Relaxed structures from a DFT study of Ti at the (11-24)[1-100] symmetric tilt grain boundary in hcp Ru

They can include metastable forms and reference structures, such as a clean host or a free molecule. Learned potentials proposed many of the starting structures, and made any amorphous part.

A periodic cell (119 Ru and 1 Ti atoms), relaxed in r2SCAN with the first 20 atoms held:
120
Lattice="4.6836 -6.8859 0 4.6836 6.8859 0 0 0 25.7668" pbc="T T T"
Ru 4.286 -2.728 0
Ru 2.739 0.715 0
Ru 7.423 0.715 0
Ru 4.286 4.158 0
Ru 5.076 -5.179 1.162
Ru 1.949 -1.736 1.162
Ru 6.634 -1.736 1.162
Ru 5.076 1.707 1.162
Ru 4.274 -0.718 1.78
Ru 2.751 2.725 1.78
Ru 7.434 2.725 1.78
Ru 4.275 6.168 1.78
Ru 4.274 -0.718 23.987
Ru 2.751 2.725 23.987
Ru 7.434 2.725 23.987
Ru 4.275 6.168 23.987
Ru 5.076 -5.179 24.605
Ru 1.949 -1.736 24.605
Ru 6.634 -1.736 24.605
Ru 5.076 1.707 24.605
Ru 5.044 -3.054 2.615
Ru 1.982 0.388 2.615
Ru 6.665 0.388 2.614
Ru 5.044 3.831 2.616
Ru 4.255 -5.438 3.556
Ru 2.771 -1.994 3.557
Ru 7.454 -1.995 3.557
Ru 4.255 1.447 3.557
Ru 5.072 -0.933 4.333
Ru 1.953 2.511 4.334
Ru 6.635 2.513 4.333
Ru 5.073 5.954 4.332
Ru 4.299 -3.317 5.186
Ru 2.725 0.123 5.187
Ru 7.409 0.126 5.18
Ru 4.299 3.569 5.185
Ru 5.08 -5.69 6.003
Ru 1.945 -2.253 6.008
Ru 6.629 -2.248 6.002
Ru 5.08 1.192 6.007
Ru 4.291 -1.199 6.875
Ru 2.733 2.243 6.867
Ru 7.422 2.243 6.868
Ru 4.289 5.688 6.87
Ru 5.067 -3.574 7.69
Ru 1.958 -0.127 7.692
Ru 6.635 -0.126 7.679
Ru 5.069 3.314 7.691
Ru 4.3 -5.953 8.538
Ru 2.731 -2.516 8.546
Ru 7.414 -2.513 8.532
Ru 4.292 0.931 8.526
Ru 5.115 -1.445 9.335
Ru 1.913 1.994 9.322
Ru 6.601 1.988 9.319
Ru 5.108 5.435 9.318
Ru 7.4 -0.389 10.231
Ru 4.324 -3.834 10.256
Ru 2.698 -0.39 10.26
Ru 4.32 3.053 10.263
Ru 5.076 -6.18 11.109
Ru 1.921 -2.731 11.104
Ru 6.622 -2.744 11.08
Ru 5.078 0.699 11.061
Ru 4.272 -1.721 11.724
Ru 2.733 1.726 11.719
Ru 7.41 1.747 11.722
Ru 4.292 5.169 11.726
Ru 5.089 -4.159 12.885
Ru 1.938 -0.718 12.884
Ti 6.613 -0.698 12.882
Ru 5.07 2.701 12.885
Ru 4.272 -1.72 14.043
Ru 2.736 1.726 14.047
Ru 7.412 1.747 14.044
Ru 4.292 5.17 14.04
Ru 5.076 -6.18 14.659
Ru 1.924 -2.731 14.663
Ru 6.624 -2.743 14.687
Ru 5.078 0.7 14.709
Ru 4.324 -3.833 15.512
Ru 2.7 -0.39 15.508
Ru 7.401 -0.388 15.536
Ru 4.32 3.055 15.505
Ru 5.115 -1.444 16.433
Ru 1.914 1.995 16.444
Ru 6.602 1.989 16.447
Ru 5.109 5.437 16.45
Ru 4.301 -5.953 17.229
Ru 2.731 -2.516 17.222
Ru 7.415 -2.513 17.235
Ru 4.293 0.932 17.242
Ru 5.066 -3.573 18.076
Ru 1.96 -0.127 18.075
Ru 6.637 -0.125 18.088
Ru 5.068 3.316 18.076
Ru 4.292 -1.199 18.892
Ru 2.733 2.244 18.901
Ru 7.423 2.243 18.899
Ru 4.29 5.688 18.897
Ru 5.08 -5.689 19.764
Ru 1.947 -2.252 19.759
Ru 6.63 -2.248 19.765
Ru 5.08 1.193 19.76
Ru 4.302 -3.318 20.583
Ru 2.724 0.124 20.581
Ru 7.409 0.125 20.587
Ru 4.302 3.568 20.584
Ru 5.073 -0.932 21.433
Ru 1.954 2.511 21.433
Ru 6.636 2.513 21.434
Ru 5.074 5.954 21.434
Ru 4.256 -5.438 22.21
Ru 2.771 -1.995 22.211
Ru 7.454 -1.996 22.211
Ru 4.256 1.446 22.21
Ru 5.045 -3.055 23.151
Ru 1.982 0.388 23.152
Ru 6.665 0.389 23.153
Ru 5.045 3.831 23.151

A periodic cell (119 Ru and 1 Ti atoms), relaxed in r2SCAN with the first 20 atoms held:
120
Lattice="4.6836 -6.8859 0 4.6836 6.8859 0 0 0 25.7668" pbc="T T T"
Ru 4.286 -2.728 0
Ru 2.739 0.715 0
Ru 7.423 0.715 0
Ru 4.286 4.158 0
Ru 5.076 -5.179 1.162
Ru 1.949 -1.736 1.162
Ru 6.634 -1.736 1.162
Ru 5.076 1.707 1.162
Ru 4.274 -0.718 1.78
Ru 2.751 2.725 1.78
Ru 7.434 2.725 1.78
Ru 4.275 6.168 1.78
Ru 4.274 -0.718 23.987
Ru 2.751 2.725 23.987
Ru 7.434 2.725 23.987
Ru 4.275 6.168 23.987
Ru 5.076 -5.179 24.605
Ru 1.949 -1.736 24.605
Ru 6.634 -1.736 24.605
Ru 5.076 1.707 24.605
Ru 5.047 -3.055 2.619
Ru 1.985 0.39 2.617
Ru 6.668 0.391 2.615
Ru 5.046 3.834 2.617
Ru 4.261 -5.434 3.558
Ru 2.775 -1.993 3.557
Ru 7.459 -1.994 3.558
Ru 4.263 1.45 3.557
Ru 5.082 -0.936 4.343
Ru 1.961 2.511 4.338
Ru 6.645 2.507 4.344
Ru 5.082 5.956 4.333
Ru 4.311 -3.316 5.191
Ru 2.736 0.127 5.186
Ru 7.417 0.124 5.189
Ru 4.312 3.571 5.189
Ru 5.088 -5.693 6.012
Ru 1.958 -2.245 6.006
Ru 6.641 -2.247 6.01
Ru 5.093 1.196 6.009
Ru 4.307 -1.191 6.87
Ru 2.747 2.247 6.877
Ru 7.434 2.246 6.867
Ru 4.308 5.693 6.863
Ru 5.091 -3.564 7.704
Ru 1.971 -0.126 7.693
Ru 6.659 -0.139 7.709
Ru 5.085 3.311 7.7
Ru 4.312 -5.951 8.544
Ru 2.753 -2.515 8.541
Ru 7.424 -2.505 8.539
Ru 4.319 0.944 8.534
Ru 5.139 -1.445 9.323
Ru 1.934 2.003 9.35
Ru 6.623 2.001 9.315
Ru 5.126 5.434 9.308
Ru 2.707 -0.406 10.223
Ru 7.407 -0.394 10.244
Ru 4.357 -3.819 10.267
Ru 4.343 3.053 10.263
Ru 5.116 -6.149 11.107
Ru 1.948 -2.738 11.104
Ru 5.124 0.703 11.102
Ti 6.692 -2.803 11.399
Ru 4.286 -1.677 11.719
Ru 2.785 1.642 11.722
Ru 7.433 1.736 11.713
Ru 4.355 5.226 11.709
Ru 5.05 -4.192 12.916
Ru 1.94 -0.733 12.882
Ru 6.61 -0.66 12.911
Ru 5.066 2.731 12.874
Ru 4.271 -1.723 14.044
Ru 2.692 1.747 14.043
Ru 7.386 1.744 14.046
Ru 4.245 5.163 14.04
Ru 5.067 -6.191 14.676
Ru 1.909 -2.727 14.665
Ru 6.591 -2.729 14.66
Ru 5.061 0.716 14.675
Ru 4.297 -3.842 15.511
Ru 2.684 -0.39 15.492
Ru 7.359 -0.388 15.509
Ru 4.297 3.049 15.509
Ru 5.088 -1.446 16.444
Ru 1.894 1.995 16.448
Ru 6.575 1.993 16.447
Ru 5.089 5.433 16.437
Ru 4.275 -5.96 17.224
Ru 2.711 -2.515 17.221
Ru 7.395 -2.515 17.225
Ru 4.272 0.926 17.223
Ru 5.048 -3.571 18.075
Ru 1.94 -0.129 18.073
Ru 6.624 -0.129 18.076
Ru 5.047 3.315 18.074
Ru 4.273 -1.2 18.893
Ru 2.72 2.243 18.895
Ru 7.404 2.243 18.894
Ru 4.274 5.686 18.893
Ru 5.065 -5.692 19.759
Ru 1.934 -2.248 19.76
Ru 6.617 -2.248 19.762
Ru 5.065 1.196 19.759
Ru 4.291 -3.319 20.58
Ru 2.713 0.123 20.579
Ru 7.397 0.124 20.581
Ru 4.291 3.566 20.579
Ru 5.064 -0.932 21.432
Ru 1.944 2.51 21.433
Ru 6.628 2.51 21.432
Ru 5.064 5.954 21.432
Ru 4.249 -5.44 22.208
Ru 2.764 -1.998 22.209
Ru 7.447 -1.997 22.209
Ru 4.249 1.445 22.208
Ru 1.978 0.388 23.15
Ru 5.041 -3.054 23.151
Ru 6.662 0.389 23.151
Ru 5.041 3.832 23.151

A periodic cell (119 Ru and 1 Ti atoms), relaxed in r2SCAN with the first 20 atoms held:
120
Lattice="4.6836 -6.8859 0 4.6836 6.8859 0 0 0 25.7668" pbc="T T T"
Ru 4.286 -2.728 0
Ru 2.739 0.715 0
Ru 7.423 0.715 0
Ru 4.286 4.158 0
Ru 5.076 -5.179 1.162
Ru 1.949 -1.736 1.162
Ru 6.634 -1.736 1.162
Ru 5.076 1.707 1.162
Ru 4.274 -0.718 1.78
Ru 2.751 2.725 1.78
Ru 7.434 2.725 1.78
Ru 4.275 6.168 1.78
Ru 4.274 -0.718 23.987
Ru 2.751 2.725 23.987
Ru 7.434 2.725 23.987
Ru 4.275 6.168 23.987
Ru 5.076 -5.179 24.605
Ru 1.949 -1.736 24.605
Ru 6.634 -1.736 24.605
Ru 5.076 1.707 24.605
Ru 5.043 -3.053 2.616
Ru 1.982 0.39 2.616
Ru 6.665 0.391 2.617
Ru 5.043 3.834 2.616
Ru 4.254 -5.435 3.557
Ru 2.77 -1.993 3.56
Ru 7.456 -1.991 3.559
Ru 4.258 1.449 3.56
Ru 5.074 -0.927 4.335
Ru 1.953 2.515 4.332
Ru 6.638 2.516 4.335
Ru 5.074 5.958 4.337
Ru 4.3 -3.311 5.187
Ru 2.727 0.13 5.187
Ru 7.41 0.122 5.195
Ru 4.299 3.569 5.192
Ru 5.08 -5.681 6.008
Ru 1.949 -2.241 6.007
Ru 6.629 -2.245 6.01
Ru 5.079 1.2 6.013
Ru 4.29 -1.194 6.875
Ru 2.741 2.256 6.866
Ru 7.424 2.256 6.874
Ru 4.293 5.697 6.873
Ru 5.068 -3.564 7.693
Ru 1.959 -0.118 7.697
Ru 6.646 -0.121 7.695
Ru 5.069 3.321 7.678
Ru 4.298 -5.955 8.555
Ru 2.731 -2.512 8.551
Ru 7.417 -2.521 8.552
Ru 4.289 0.936 8.565
Ru 5.109 -1.436 9.318
Ru 1.922 2 9.349
Ru 6.598 2.008 9.317
Ru 5.105 5.458 9.331
Ru 2.718 -0.398 10.248
Ru 4.327 3.074 10.238
Ru 4.335 -3.827 10.278
Ru 7.403 -0.354 10.26
Ru 5.039 -6.194 11.102
Ru 1.925 -2.719 11.114
Ru 6.602 -2.684 11.078
Ru 5.103 0.701 11.088
Ru 4.288 -1.698 11.722
Ti 2.687 1.783 11.745
Ru 7.406 1.764 11.726
Ru 4.274 5.154 11.72
Ru 5.092 -4.156 12.895
Ru 1.942 -0.712 12.91
Ru 6.633 -0.715 12.891
Ru 5.075 2.725 12.904
Ru 4.283 -1.713 14.047
Ru 7.42 1.723 14.047
Ru 4.29 5.163 14.046
Ru 2.723 1.711 14.061
Ru 6.62 -2.736 14.649
Ru 5.084 -6.185 14.655
Ru 1.936 -2.739 14.677
Ru 5.092 0.706 14.651
Ru 4.324 -3.842 15.512
Ru 2.692 -0.408 15.516
Ru 7.386 -0.4 15.507
Ru 4.329 3.044 15.505
Ru 5.112 -1.458 16.44
Ru 1.909 1.992 16.444
Ru 6.597 1.984 16.442
Ru 5.106 5.429 16.447
Ru 4.294 -5.967 17.221
Ru 2.728 -2.524 17.225
Ru 7.413 -2.523 17.219
Ru 4.295 0.921 17.219
Ru 5.068 -3.582 18.07
Ru 1.957 -0.135 18.075
Ru 6.64 -0.138 18.071
Ru 5.065 3.307 18.074
Ru 4.289 -1.205 18.893
Ru 2.735 2.236 18.895
Ru 7.419 2.236 18.894
Ru 4.287 5.679 18.894
Ru 5.078 -5.695 19.761
Ru 1.947 -2.252 19.761
Ru 6.63 -2.253 19.759
Ru 5.078 1.191 19.76
Ru 4.302 -3.324 20.578
Ru 2.724 0.119 20.579
Ru 7.407 0.12 20.58
Ru 4.301 3.562 20.58
Ru 5.073 -0.937 21.431
Ru 1.953 2.507 21.431
Ru 6.636 2.508 21.432
Ru 5.072 5.95 21.431
Ru 4.255 -5.443 22.208
Ru 2.771 -2 22.209
Ru 7.453 -2 22.208
Ru 4.256 1.442 22.208
Ru 5.045 -3.056 23.151
Ru 1.981 0.387 23.151
Ru 6.664 0.388 23.152
Ru 5.045 3.83 23.15

A periodic cell (119 Ru and 1 Ti atoms), relaxed in r2SCAN with the first 20 atoms held:
120
Lattice="4.6836 -6.8859 0 4.6836 6.8859 0 0 0 25.7668" pbc="T T T"
Ru 4.286 -2.728 0
Ru 2.739 0.715 0
Ru 7.423 0.715 0
Ru 4.286 4.158 0
Ru 5.076 -5.179 1.162
Ru 1.949 -1.736 1.162
Ru 6.634 -1.736 1.162
Ru 5.076 1.707 1.162
Ru 4.274 -0.718 1.78
Ru 2.751 2.725 1.78
Ru 7.434 2.725 1.78
Ru 4.275 6.168 1.78
Ru 4.274 -0.718 23.987
Ru 2.751 2.725 23.987
Ru 7.434 2.725 23.987
Ru 4.275 6.168 23.987
Ru 5.076 -5.179 24.605
Ru 1.949 -1.736 24.605
Ru 6.634 -1.736 24.605
Ru 5.076 1.707 24.605
Ru 5.045 -3.054 2.614
Ru 1.98 0.392 2.617
Ru 6.663 0.389 2.62
Ru 5.046 3.826 2.623
Ru 4.258 -5.438 3.557
Ru 2.772 -1.988 3.56
Ru 7.451 -1.991 3.564
Ru 4.254 1.45 3.561
Ru 5.08 -0.929 4.331
Ru 1.955 2.512 4.34
Ru 6.637 2.515 4.341
Ru 5.073 5.96 4.339
Ru 4.3 -3.312 5.186
Ru 2.719 0.129 5.184
Ru 7.411 0.125 5.176
Ru 4.302 3.569 5.192
Ru 5.08 -5.688 6.008
Ru 1.947 -2.247 6.013
Ru 6.627 -2.242 6.022
Ru 5.081 1.18 6.025
Ru 4.283 -1.188 6.859
Ru 2.729 2.253 6.869
Ru 7.421 2.263 6.878
Ru 4.29 5.693 6.876
Ru 5.077 -3.584 7.689
Ru 1.968 -0.129 7.703
Ru 6.647 -0.118 7.693
Ru 5.082 3.33 7.698
Ru 7.427 -2.53 8.544
Ru 4.289 0.961 8.535
Ru 4.293 -5.954 8.553
Ru 2.723 -2.517 8.557
Ti 5.133 -1.418 9.331
Ru 1.915 1.998 9.325
Ru 6.596 1.986 9.332
Ru 5.115 5.443 9.329
Ru 4.316 -3.849 10.283
Ru 2.698 -0.387 10.276
Ru 7.412 -0.372 10.289
Ru 4.328 3.053 10.277
Ru 5.101 -6.177 11.125
Ru 1.945 -2.725 11.11
Ru 6.641 -2.745 11.146
Ru 5.106 0.714 11.139
Ru 4.321 -1.699 11.705
Ru 2.739 1.733 11.723
Ru 7.421 1.743 11.734
Ru 4.302 5.176 11.726
Ru 5.085 -4.164 12.883
Ru 1.94 -0.709 12.905
Ru 6.632 -0.723 12.889
Ru 5.082 2.734 12.899
Ru 4.284 -1.721 14.044
Ru 2.733 1.729 14.05
Ru 7.417 1.729 14.054
Ru 4.293 5.172 14.05
Ru 5.091 -6.174 14.669
Ru 1.934 -2.731 14.662
Ru 6.619 -2.732 14.659
Ru 5.087 0.71 14.658
Ru 4.324 -3.839 15.504
Ru 2.702 -0.396 15.504
Ru 7.385 -0.396 15.504
Ru 4.321 3.047 15.508
Ru 5.107 -1.458 16.431
Ru 1.912 1.989 16.446
Ru 6.593 1.987 16.445
Ru 5.109 5.434 16.445
Ru 4.292 -5.96 17.223
Ru 2.728 -2.52 17.221
Ru 7.411 -2.518 17.22
Ru 4.292 0.925 17.22
Ru 5.065 -3.573 18.073
Ru 1.958 -0.132 18.073
Ru 6.64 -0.133 18.072
Ru 5.064 3.312 18.074
Ru 4.289 -1.202 18.89
Ru 2.735 2.242 18.894
Ru 7.417 2.242 18.895
Ru 4.287 5.684 18.894
Ru 5.077 -5.692 19.759
Ru 1.946 -2.25 19.759
Ru 6.63 -2.249 19.76
Ru 5.077 1.193 19.758
Ru 4.3 -3.321 20.578
Ru 2.724 0.122 20.579
Ru 7.406 0.122 20.579
Ru 4.301 3.565 20.58
Ru 5.072 -0.934 21.431
Ru 1.952 2.509 21.431
Ru 6.636 2.509 21.431
Ru 5.072 5.952 21.431
Ru 4.255 -5.442 22.208
Ru 2.77 -1.998 22.209
Ru 7.453 -1.998 22.209
Ru 4.255 1.444 22.208
Ru 5.045 -3.055 23.15
Ru 1.981 0.388 23.151
Ru 6.664 0.388 23.15
Ru 5.044 3.83 23.15

A periodic cell (119 Ru and 1 Ti atoms), relaxed in r2SCAN with the first 20 atoms held:
120
Lattice="4.6836 -6.8859 0 4.6836 6.8859 0 0 0 25.7668" pbc="T T T"
Ru 4.286 -2.728 0
Ru 2.739 0.715 0
Ru 7.423 0.715 0
Ru 4.286 4.158 0
Ru 5.076 -5.179 1.162
Ru 1.949 -1.736 1.162
Ru 6.634 -1.736 1.162
Ru 5.076 1.707 1.162
Ru 4.274 -0.718 1.78
Ru 2.751 2.725 1.78
Ru 7.434 2.725 1.78
Ru 4.275 6.168 1.78
Ru 4.274 -0.718 23.987
Ru 2.751 2.725 23.987
Ru 7.434 2.725 23.987
Ru 4.275 6.168 23.987
Ru 5.076 -5.179 24.605
Ru 1.949 -1.736 24.605
Ru 6.634 -1.736 24.605
Ru 5.076 1.707 24.605
Ru 5.045 -3.052 2.615
Ru 1.982 0.391 2.615
Ru 6.666 0.39 2.613
Ru 5.043 3.834 2.614
Ru 4.258 -5.436 3.561
Ru 2.772 -1.998 3.562
Ru 7.456 -1.995 3.559
Ru 4.254 1.45 3.557
Ru 5.075 -0.928 4.335
Ru 1.957 2.513 4.334
Ru 6.639 2.511 4.336
Ru 5.074 5.956 4.337
Ru 4.302 -3.314 5.192
Ru 2.728 0.129 5.189
Ru 7.415 0.127 5.181
Ru 4.305 3.571 5.193
Ru 5.082 -5.687 6.001
Ru 1.95 -2.243 6.007
Ru 6.634 -2.243 6.009
Ru 5.079 1.205 6.003
Ru 4.296 -1.192 6.874
Ru 2.739 2.248 6.879
Ru 7.426 2.238 6.882
Ru 4.289 5.695 6.881
Ru 5.073 -3.556 7.694
Ru 1.965 -0.123 7.692
Ru 6.642 -0.113 7.681
Ru 5.069 3.324 7.69
Ru 4.304 -5.948 8.545
Ru 2.748 -2.509 8.543
Ru 7.424 -2.517 8.548
Ru 4.308 0.932 8.553
Ru 5.104 -1.444 9.331
Ru 1.918 1.996 9.33
Ru 6.597 2.017 9.315
Ru 5.132 5.433 9.322
Ru 4.337 -3.834 10.274
Ru 2.715 -0.389 10.269
Ti 7.411 -0.384 10.273
Ru 4.332 3.063 10.271
Ru 5.111 -6.165 11.12
Ru 1.94 -2.723 11.109
Ru 5.075 0.704 11.118
Ru 6.636 -2.734 11.173
Ru 4.308 -1.707 11.727
Ru 2.746 1.724 11.721
Ru 7.422 1.749 11.713
Ru 4.297 5.173 11.718
Ru 5.081 -4.171 12.896
Ru 1.95 -0.725 12.895
Ru 6.619 -0.704 12.942
Ru 5.072 2.728 12.903
Ru 7.411 1.709 14.041
Ru 4.273 5.172 14.047
Ru 4.279 -1.724 14.055
Ru 2.73 1.72 14.051
Ru 5.087 -6.186 14.662
Ru 1.93 -2.743 14.659
Ru 6.61 -2.743 14.665
Ru 5.079 0.708 14.663
Ru 4.314 -3.85 15.505
Ru 2.694 -0.403 15.508
Ru 7.378 -0.403 15.519
Ru 4.318 3.044 15.508
Ru 5.104 -1.46 16.446
Ru 1.906 1.984 16.447
Ru 6.588 1.984 16.441
Ru 5.106 5.428 16.443
Ru 4.29 -5.966 17.223
Ru 2.724 -2.524 17.223
Ru 7.408 -2.525 17.224
Ru 4.288 0.921 17.224
Ru 5.06 -3.578 18.073
Ru 1.953 -0.137 18.075
Ru 6.636 -0.136 18.076
Ru 5.062 3.308 18.075
Ru 4.284 -1.206 18.895
Ru 2.731 2.237 18.895
Ru 7.414 2.237 18.894
Ru 4.285 5.68 18.893
Ru 5.075 -5.695 19.761
Ru 1.944 -2.252 19.761
Ru 6.627 -2.253 19.762
Ru 5.075 1.191 19.761
Ru 4.298 -3.324 20.579
Ru 2.721 0.119 20.58
Ru 7.405 0.119 20.58
Ru 4.298 3.562 20.581
Ru 5.07 -0.936 21.432
Ru 1.951 2.507 21.433
Ru 6.634 2.507 21.432
Ru 5.07 5.95 21.432
Ru 4.254 -5.443 22.208
Ru 2.769 -2 22.209
Ru 7.452 -2 22.209
Ru 4.254 1.443 22.209
Ru 5.045 -3.055 23.151
Ru 1.98 0.387 23.152
Ru 6.664 0.387 23.152
Ru 5.044 3.83 23.151

A periodic cell (120 Ru and 1 Ti atoms), relaxed in r2SCAN with the first 20 atoms held:
121
Lattice="4.6836 -6.8859 0 4.6836 6.8859 0 0 0 25.7668" pbc="T T T"
Ru 4.286 -2.728 0
Ru 2.739 0.715 0
Ru 7.423 0.715 0
Ru 4.286 4.158 0
Ru 5.076 -5.179 1.162
Ru 1.949 -1.736 1.162
Ru 6.634 -1.736 1.162
Ru 5.076 1.707 1.162
Ru 4.274 -0.718 1.78
Ru 2.751 2.725 1.78
Ru 7.434 2.725 1.78
Ru 4.275 6.168 1.78
Ru 4.274 -0.718 23.987
Ru 2.751 2.725 23.987
Ru 7.434 2.725 23.987
Ru 4.275 6.168 23.987
Ru 5.076 -5.179 24.605
Ru 1.949 -1.736 24.605
Ru 6.634 -1.736 24.605
Ru 5.076 1.707 24.605
Ru 5.043 -3.056 2.603
Ru 1.982 0.387 2.605
Ru 6.666 0.387 2.604
Ru 5.044 3.831 2.602
Ru 4.253 -5.441 3.538
Ru 2.769 -1.997 3.542
Ru 7.455 -1.999 3.541
Ru 4.254 1.444 3.54
Ru 5.073 -0.933 4.311
Ru 1.95 2.509 4.308
Ru 6.635 2.512 4.309
Ru 5.072 5.95 4.317
Ru 4.299 -3.323 5.157
Ru 2.722 0.121 5.159
Ru 7.411 0.118 5.161
Ru 4.3 3.562 5.163
Ru 5.079 -5.698 5.975
Ru 1.946 -2.253 5.982
Ru 6.629 -2.25 5.98
Ru 5.082 1.188 5.97
Ru 4.291 -1.204 6.826
Ru 2.732 2.248 6.819
Ru 7.427 2.238 6.823
Ru 4.287 5.676 6.841
Ru 5.066 -3.586 7.638
Ru 1.959 -0.135 7.662
Ru 6.639 -0.131 7.651
Ru 5.068 3.307 7.651
Ru 4.292 -5.975 8.496
Ru 2.736 -2.499 8.503
Ru 7.41 -2.523 8.508
Ru 4.271 0.915 8.458
Ru 1.905 1.972 9.248
Ru 5.091 -1.456 9.279
Ru 6.642 2.033 9.252
Ru 5.107 5.425 9.296
Ru 4.318 -3.881 10.184
Ru 2.71 -0.399 10.248
Ru 7.408 -0.382 10.215
Ru 4.313 3.042 10.195
Ru 5.165 0.685 10.839
Ru 5.072 -6.219 11.033
Ru 6.6 -2.695 11.041
Ru 1.92 -2.755 11.053
Ru 4.284 -1.849 11.686
Ru 7.412 1.725 11.706
Ru 2.583 1.855 11.669
Ru 4.259 5.137 11.701
Ru 5.034 -4.185 12.885
Ru 1.865 -0.789 12.884
Ru 6.642 -0.749 12.884
Ti 4.099 0.382 12.883
Ru 5.116 2.772 12.884
Ru 4.288 -1.847 14.081
Ru 7.415 1.727 14.06
Ru 2.587 1.858 14.097
Ru 4.261 5.14 14.066
Ru 5.073 -6.217 14.736
Ru 1.923 -2.754 14.714
Ru 6.604 -2.692 14.727
Ru 5.164 0.688 14.928
Ru 2.712 -0.398 15.519
Ru 4.318 -3.879 15.583
Ru 7.41 -0.378 15.552
Ru 4.314 3.045 15.572
Ru 5.092 -1.454 16.489
Ru 1.906 1.974 16.518
Ru 6.644 2.035 16.514
Ru 5.109 5.427 16.473
Ru 4.294 -5.974 17.272
Ru 2.737 -2.498 17.264
Ru 7.411 -2.522 17.26
Ru 4.273 0.916 17.309
Ru 5.066 -3.584 18.127
Ru 1.961 -0.133 18.106
Ru 6.642 -0.13 18.117
Ru 5.068 3.31 18.116
Ru 4.292 -1.204 18.941
Ru 2.731 2.249 18.948
Ru 7.427 2.239 18.944
Ru 4.288 5.677 18.926
Ru 5.079 -5.697 19.792
Ru 1.948 -2.253 19.785
Ru 6.63 -2.249 19.787
Ru 5.083 1.19 19.796
Ru 4.301 -3.323 20.611
Ru 2.722 0.122 20.608
Ru 7.41 0.118 20.606
Ru 4.302 3.561 20.605
Ru 5.073 5.952 21.45
Ru 5.074 -0.932 21.455
Ru 1.952 2.51 21.459
Ru 6.636 2.513 21.457
Ru 4.254 -5.441 22.228
Ru 2.771 -1.997 22.226
Ru 7.455 -1.999 22.226
Ru 4.254 1.444 22.226
Ru 5.044 -3.055 23.164
Ru 1.982 0.387 23.162
Ru 6.666 0.387 23.163
Ru 5.045 3.831 23.164

A slab (119 Ru and 1 Ti atoms, net moment 6.4 μB), relaxed in r2SCAN with the first 20 atoms held:
120
Lattice="4.6836 -6.8859 0 4.6836 6.8859 0 0 0 37.31" pbc="T T F"
Ru 4.282 -0.715 16.455
Ru 2.748 2.728 16.455
Ru 7.431 2.728 16.455
Ru 4.282 6.171 16.455
Ru 5.079 -5.176 17.073
Ru 1.951 -1.733 17.073
Ru 6.635 -1.733 17.073
Ru 5.079 1.71 17.073
Ru 4.288 -2.728 18.237
Ru 2.741 0.715 18.237
Ru 7.425 0.715 18.237
Ru 4.289 4.158 18.237
Ru 5.077 -5.18 19.399
Ru 1.953 -1.737 19.399
Ru 6.638 -1.737 19.399
Ru 5.076 1.706 19.399
Ru 4.279 -0.718 20.015
Ru 2.751 2.725 20.015
Ru 7.434 2.725 20.015
Ru 4.279 6.168 20.015
Ru 4.287 -1.723 6.493
Ru 2.744 1.72 6.493
Ru 7.427 1.72 6.493
Ru 4.287 5.163 6.493
Ru 5.06 -6.206 7.266
Ru 1.97 -2.763 7.266
Ru 6.654 -2.763 7.266
Ru 5.059 0.68 7.266
Ru 4.314 -3.807 7.983
Ru 2.715 -0.365 7.982
Ru 7.399 -0.365 7.982
Ru 4.314 3.078 7.983
Ru 5.087 -1.439 8.863
Ru 1.944 2.005 8.863
Ru 6.628 2.004 8.863
Ru 5.087 5.447 8.863
Ru 4.294 -5.951 9.701
Ru 2.736 -2.508 9.701
Ru 7.42 -2.508 9.701
Ru 4.294 0.935 9.701
Ru 5.073 -3.574 10.541
Ru 1.957 -0.13 10.541
Ru 6.641 -0.13 10.541
Ru 5.073 3.312 10.541
Ru 4.295 -1.192 11.364
Ru 2.735 2.251 11.364
Ru 7.418 2.251 11.364
Ru 4.295 5.694 11.364
Ru 5.087 -5.692 12.215
Ru 1.944 -2.248 12.215
Ru 6.628 -2.248 12.215
Ru 5.087 1.194 12.215
Ru 4.302 -3.312 13.053
Ru 2.729 0.131 13.053
Ru 7.412 0.131 13.053
Ru 4.302 3.574 13.053
Ru 5.075 -0.923 13.898
Ru 1.955 2.52 13.898
Ru 6.639 2.52 13.898
Ru 5.075 5.963 13.898
Ru 4.259 -5.43 14.676
Ru 2.771 -1.987 14.677
Ru 7.455 -1.987 14.677
Ru 4.259 1.457 14.676
Ru 5.048 -3.056 15.612
Ru 1.982 0.387 15.612
Ru 6.666 0.386 15.612
Ru 5.048 3.83 15.612
Ru 5.047 -3.054 20.856
Ru 1.984 0.388 20.854
Ru 6.668 0.389 20.854
Ru 5.045 3.832 20.855
Ru 4.26 -5.436 21.795
Ru 2.773 -1.992 21.797
Ru 7.456 -1.992 21.796
Ru 4.26 1.449 21.796
Ru 5.075 -0.933 22.577
Ru 1.957 2.513 22.578
Ru 6.639 2.512 22.577
Ru 5.077 5.955 22.576
Ru 4.305 -3.316 23.429
Ru 2.727 0.125 23.429
Ru 7.411 0.126 23.42
Ru 4.303 3.567 23.429
Ru 5.085 -5.681 24.24
Ru 1.944 -2.248 24.248
Ru 6.632 -2.239 24.243
Ru 5.085 1.202 24.244
Ru 4.3 -1.2 25.12
Ru 2.736 2.245 25.11
Ru 7.42 2.244 25.109
Ru 4.293 5.692 25.11
Ru 5.08 -3.581 25.939
Ru 1.954 -0.129 25.941
Ru 6.627 -0.127 25.925
Ru 5.075 3.308 25.938
Ru 4.304 -5.946 26.768
Ru 2.73 -2.514 26.766
Ru 7.411 -2.507 26.782
Ru 4.306 0.926 26.764
Ru 5.085 -1.442 27.626
Ru 1.95 2 27.61
Ru 6.63 1.992 27.608
Ru 5.076 5.447 27.596
Ru 4.283 -3.84 28.436
Ru 2.74 -0.379 28.45
Ru 4.289 3.069 28.448
Ru 7.42 -0.387 28.464
Ru 5.046 -6.199 29.324
Ru 6.648 -2.759 29.339
Ru 1.963 -2.739 29.289
Ru 5.056 0.669 29.325
Ru 4.345 5.163 30.045
Ru 4.279 -1.75 30.051
Ru 2.734 1.74 30.075
Ru 7.395 1.802 30.09
Ru 5.054 -4.119 30.812
Ru 1.964 -0.658 30.818
Ti 6.733 -0.599 30.798
Ru 5.074 2.769 30.811
